Relaxed structures from a DFT study of an O vacancy in amorphous Ga-Zn oxide (Ga:Zn = 1:1)

They can include metastable forms and reference structures, such as a clean host or a free molecule. Learned potentials proposed many of the starting structures, and made any amorphous part.

A periodic cell (Ga36O89Zn36), relaxed in r2SCAN:
161
Lattice="12.6926 0 0 0 12.6926 0 0 0 12.6926" pbc="T T T"
Zn 10.668 2.763 0.136
O 10.91 7.882 0.136
O 4.321 9.4 0.06
O 5.579 3.036 0.208
O 7.603 12.684 0.284
O 1.982 3.431 0.377
O 11.618 4.797 0.437
Ga 7.337 6.777 0.351
O 4.266 12.597 0.383
O 8.692 2.963 0.657
Ga 2.555 9.226 0.733
Zn 7.24 10.738 0.741
Ga 1.167 1.838 0.768
O 8.852 5.872 0.875
O 9.233 10.449 1.1
O 12.15 2.282 1.343
Ga 8.183 1.325 1.373
O 2.197 10.957 1.399
O 0.538 8.87 1.466
O 11.925 11.77 1.474
O 4.023 5.361 1.598
O 6.092 7.23 1.613
Ga 5.13 8.774 1.571
Ga 3.318 12.361 1.922
Ga 5.778 2.991 2.083
Zn 2.83 3.983 2.07
Ga 0.538 10.635 2.123
Ga 10.139 11.692 2.067
O 2.082 1.041 2.18
O 3.406 8.34 2.207
O 6.096 10.174 2.245
O 9.668 0.743 2.271
Zn 12.133 4.27 2.277
Zn 8.715 4.505 2.332
O 6.705 4.525 2.407
O 6.755 1.53 2.514
Ga 5.417 5.854 2.667
Zn 11.112 1.831 2.994
O 10.424 3.647 3.12
Ga 0.147 7.943 3.137
O 4.263 2.976 3.153
O 1.27 3.809 3.198
O 12.432 6.018 3.346
O 11.101 8.31 3.573
O 4.174 12.108 3.583
Zn 6.004 0.283 3.802
Zn 1.603 1.935 3.844
Ga 2.448 7.995 3.772
O 7.993 8.738 3.945
O 0.616 10.792 3.926
O 10.293 11.403 3.925
O 8.876 5.61 4.005
Zn 10.537 6.554 4.034
Ga 6.801 10.087 3.98
O 7.554 11.798 4.035
O 12.48 1.306 4.326
O 5.585 6.646 4.266
Zn 9.779 9.374 4.321
Ga 1.158 5.262 4.363
O 2.687 6.277 4.497
Zn 7.489 6.925 4.53
Zn 12.061 12.03 4.552
Ga 4.393 2.768 4.982
Zn 10.013 4.172 4.975
O 2.993 9.292 4.961
Ga 3.888 10.909 5.008
Ga 8.942 11.879 5.23
O 5.752 1.561 5.297
O 5.632 10.435 5.432
O 2.714 2.098 5.493
Zn 4.296 6.298 5.635
Zn 1.314 10.047 5.611
O 0.643 4.487 5.907
O 4.491 4.31 6.008
O 10.629 5.894 5.981
O 9.288 10.232 6.009
O 10.663 2.726 6.051
Ga 12.128 1.659 6.165
O 7.755 7.003 6.448
O 2.655 11.526 6.357
O 11.855 12.498 6.418
O 8.537 0.373 6.578
Zn 2.332 0.736 6.885
Ga 6.665 1.501 6.881
Zn 1.916 3.498 6.884
O 12.627 9.657 6.883
Zn 12.126 5.404 7.075
Ga 9.342 6.51 7.129
O 4.665 7.309 7.225
O 7.873 2.836 7.346
Zn 6.062 10.719 7.335
Zn 9.587 1.925 7.405
O 0.75 1.96 7.434
Ga 9.372 9.681 7.735
Ga 4.652 4.108 7.829
Zn 6.481 7.102 7.808
Ga 12.176 11.302 7.763
O 6.213 12.681 7.916
O 5.349 2.416 8.071
O 0.542 6.655 8.078
O 9.9 7.979 8.145
Ga 0.505 8.443 8.191
O 2.941 4.028 8.416
O 8.919 5.272 8.445
O 2.23 9.152 8.425
O 4.556 10.178 8.37
O 7.722 10.286 8.406
Ga 2.859 11.06 8.399
Zn 8.226 12.194 8.366
O 3.26 0.253 8.548
Ga 3.93 8.417 8.469
Ga 7.489 4.078 8.647
O 5.962 5.124 8.647
O 10.543 10.917 8.555
O 10.879 1.414 8.758
O 11.52 4.522 8.758
O 0.935 11.493 8.907
Ga 4.902 0.918 9.054
Zn 12.338 2.725 9.11
O 7.133 7.628 9.613
Zn 0.176 5.638 9.698
Ga 9.953 4.453 9.888
Zn 9.109 7.433 9.908
O 12.604 8.903 9.878
O 8.528 0.35 10.046
O 4.146 7.567 10.072
Ga 2.709 3.636 10.25
Zn 11.051 10.078 10.244
O 8.158 3.594 10.277
O 0.87 3.702 10.332
Zn 5.656 6.405 10.316
Zn 7.289 9.436 10.334
Ga 10.087 1.293 10.413
Ga 1.21 10.195 10.536
Zn 2.256 0.375 10.562
O 3.392 1.975 10.622
O 2.852 11.177 10.565
O 5.676 0.702 10.683
O 10.06 6.039 10.849
O 9.4 9.306 10.775
O 10.662 3.03 10.9
O 3.535 5.074 11.047
Zn 2.617 6.928 10.982
Ga 7.199 12.556 11.21
O 0.789 6.343 11.399
O 6.529 10.819 11.433
O 12.376 10.819 11.497
O 1.815 8.794 11.777
Zn 4.484 11.053 11.765
O 6.435 5.582 11.924
O 10.611 0.606 12.026
O 0.964 0.677 12.035
Zn 4.615 1.541 12.132
Zn 7.41 3.775 12.053
Zn 0.015 8.073 12.132
Zn 0.651 4.536 12.189
Ga 12.127 12.385 12.366
Zn 4.636 4.801 12.561
O 7.727 8.483 12.569
Ga 9.481 9.038 12.625
Ga 10.425 6.096 12.652

A periodic cell (Ga36O89Zn36), relaxed in HSE06:
161
Lattice="12.6926 0 0 0 12.6926 0 0 0 12.6926" pbc="T T T"
Zn 10.664 2.759 0.131
O 10.906 7.876 0.135
O 4.321 9.409 0.067
O 5.577 3.033 0.212
O 7.599 12.688 0.283
O 1.965 3.428 0.392
O 11.618 4.804 0.439
Ga 7.338 6.776 0.357
O 4.25 12.603 0.383
O 8.688 2.954 0.651
Ga 2.56 9.237 0.735
Zn 7.247 10.736 0.74
Ga 1.158 1.837 0.778
O 8.851 5.871 0.874
O 9.239 10.449 1.097
O 12.144 2.283 1.344
Ga 8.18 1.325 1.371
O 2.196 10.955 1.418
O 0.528 8.873 1.472
O 11.92 11.76 1.464
O 4.03 5.35 1.6
O 6.085 7.228 1.607
Ga 5.128 8.771 1.569
Ga 3.312 12.367 1.923
Ga 5.781 2.994 2.082
Zn 2.831 3.976 2.072
Ga 0.534 10.634 2.122
Ga 10.139 11.695 2.059
O 2.082 1.046 2.184
O 3.404 8.336 2.194
O 6.101 10.159 2.244
O 9.666 0.741 2.26
Zn 12.131 4.277 2.279
Zn 8.716 4.518 2.342
O 6.706 4.524 2.404
O 6.755 1.535 2.508
Ga 5.421 5.851 2.661
Zn 11.104 1.837 2.992
O 10.426 3.653 3.124
Ga 0.138 7.949 3.141
O 4.273 2.981 3.157
O 1.272 3.819 3.206
O 12.437 6.023 3.351
O 11.101 8.308 3.597
O 4.177 12.107 3.576
Zn 6.005 0.296 3.804
Zn 1.591 1.942 3.848
Ga 2.449 7.999 3.761
O 0.589 10.785 3.921
O 10.274 11.414 3.918
O 8.885 5.612 4.013
O 7.98 8.745 3.962
Ga 6.79 10.089 3.981
O 7.539 11.795 4.048
Zn 10.551 6.55 4.055
O 12.472 1.301 4.328
O 5.591 6.623 4.262
Zn 9.767 9.383 4.307
Ga 1.163 5.274 4.363
O 2.686 6.291 4.495
Zn 7.489 6.923 4.537
Zn 12.042 12.028 4.551
O 2.994 9.305 4.933
Ga 4.39 2.772 4.983
Zn 10.01 4.166 4.979
Ga 3.887 10.915 5.002
Ga 8.929 11.875 5.231
O 5.754 1.575 5.298
O 5.624 10.435 5.429
O 2.719 2.093 5.493
Zn 4.298 6.296 5.631
Zn 1.318 10.048 5.594
O 0.667 4.518 5.916
O 10.669 2.712 6.041
O 4.481 4.305 6.018
O 10.627 5.884 5.994
O 9.299 10.24 6.007
Ga 12.129 1.645 6.167
O 2.662 11.524 6.351
O 11.879 12.488 6.421
O 7.761 6.988 6.451
O 8.536 0.372 6.574
Zn 2.333 0.729 6.888
Ga 6.66 1.51 6.88
Zn 1.921 3.495 6.878
O 12.644 9.647 6.88
Zn 12.135 5.415 7.08
Ga 9.342 6.505 7.135
O 4.668 7.313 7.224
O 7.866 2.836 7.348
Zn 6.052 10.721 7.335
Zn 9.582 1.926 7.387
O 0.749 1.964 7.425
Ga 9.377 9.686 7.727
Ga 4.654 4.1 7.834
Zn 6.483 7.094 7.803
Ga 12.19 11.284 7.756
O 6.215 12.686 7.906
O 5.35 2.41 8.075
O 0.543 6.664 8.088
O 9.886 7.981 8.139
Ga 0.525 8.447 8.191
O 2.948 4.014 8.42
O 8.92 5.267 8.445
O 2.244 9.149 8.414
O 4.556 10.175 8.376
O 7.73 10.293 8.395
Ga 2.86 11.055 8.399
Zn 8.215 12.201 8.365
O 3.27 0.243 8.545
Ga 3.936 8.414 8.47
O 10.561 10.901 8.546
Ga 7.492 4.079 8.646
O 5.963 5.114 8.646
O 10.865 1.429 8.757
O 11.514 4.533 8.766
O 0.944 11.481 8.898
Ga 4.907 0.907 9.046
Zn 12.326 2.737 9.103
O 7.133 7.635 9.607
Zn 0.176 5.644 9.701
Ga 9.948 4.457 9.892
Zn 9.11 7.436 9.906
O 12.622 8.91 9.872
O 8.521 0.352 10.049
O 4.145 7.554 10.064
Ga 2.704 3.632 10.248
Zn 11.059 10.068 10.235
O 8.154 3.601 10.273
O 0.87 3.707 10.329
Zn 5.671 6.415 10.314
Zn 7.307 9.448 10.321
Ga 10.08 1.297 10.407
Ga 1.21 10.195 10.54
Zn 2.26 0.369 10.582
O 3.38 1.973 10.629
O 2.846 11.175 10.567
O 5.671 0.69 10.675
O 9.409 9.303 10.782
O 10.648 3.03 10.897
O 10.043 6.035 10.857
Zn 2.623 6.922 10.992
O 3.518 5.064 11.061
Ga 7.196 12.557 11.213
O 0.789 6.347 11.403
O 6.538 10.821 11.431
O 12.377 10.826 11.486
O 1.816 8.802 11.79
Zn 4.486 11.056 11.769
O 6.435 5.589 11.928
O 10.619 0.605 12.007
O 0.96 0.674 12.051
Zn 4.619 1.541 12.123
Zn 7.41 3.778 12.053
Zn 0.654 4.539 12.186
Zn 0.027 8.067 12.16
Ga 12.125 12.382 12.361
Zn 4.641 4.799 12.559
O 7.739 8.472 12.574
Ga 9.485 9.033 12.628
Ga 10.422 6.094 12.653
